Relaxed structures from a DFT study of the gas-phase ligand exchange Ru(EtCp)2 + Al(CH3)3 → Ru(EtCp)(CH3) + Al(EtCp)(CH3)2

They can include metastable forms and fragments. Learned potentials proposed many of the starting structures.

A free molecule (8 C, 12 H and 1 Ru atoms, singlet), relaxed in ωB97X-D3(BJ):
21
pbc="F F F"
Ru -0.032 -1.26 0.758
C 1.033 -0.309 2.237
H 1.664 0.567 2.017
H 0.308 -0.015 3.029
H 1.685 -1.087 2.697
C -0.561 2.321 0.114
H -0.481 1.929 1.14
H -0.24 3.374 0.118
H -1.623 2.3 -0.178
C 0.3 1.495 -0.839
H 1.362 1.591 -0.562
H 0.208 1.891 -1.866
C -0.046 0.032 -0.862
C -1.358 -0.561 -0.715
H -2.277 -0.016 -0.5
C -1.269 -1.974 -0.938
H -2.093 -2.685 -0.894
C 0.1 -2.284 -1.129
H 0.514 -3.284 -1.265
C 0.865 -1.058 -1.099
H 1.939 -0.969 -1.263

An intermediate (1 Al, 17 C, 27 H and 1 Ru atoms, singlet), relaxed in ωB97X-D3(BJ):
46
pbc="F F F"
Ru 0.411 -0.833 0.191
C 0.978 0.563 3.696
H 0.546 0.941 4.635
H 2.074 0.63 3.785
H 0.661 1.236 2.884
C 0.525 -0.87 3.43
H -0.576 -0.929 3.44
H 0.874 -1.526 4.248
C 1.018 -1.445 2.13
C 0.428 -2.556 1.433
H -0.463 -3.1 1.747
C 1.189 -2.786 0.243
H 0.988 -3.542 -0.515
C 2.282 -1.849 0.224
H 3.033 -1.765 -0.559
C 2.182 -1.036 1.388
H 2.844 -0.211 1.646
C -1.95 2.253 1.677
H -2.422 3.058 2.263
H -0.949 2.598 1.376
H -1.819 1.385 2.343
C -2.799 1.887 0.456
H -2.906 2.766 -0.2
H -3.82 1.635 0.796
C -2.261 0.736 -0.355
C -2.019 0.728 -1.726
H -2.132 1.584 -2.393
C -1.478 -0.546 -2.1
H -1.463 -0.951 -3.118
C -1.494 -1.379 -0.917
H -1.462 -2.469 -0.929
C -1.935 -0.564 0.159
H -2.199 -0.925 1.155
Al 0.6 0.163 -2.359
C 1.725 -1.314 -3.045
H 1.533 -2.302 -2.597
H 1.571 -1.411 -4.135
H 2.799 -1.093 -2.907
C 0.934 1.218 -0.585
H 0.689 1.249 0.499
H 0.307 2.027 -0.992
H 1.994 1.505 -0.665
C 0.494 1.597 -3.711
H -0.018 1.232 -4.62
H -0.026 2.514 -3.388
H 1.51 1.894 -4.031
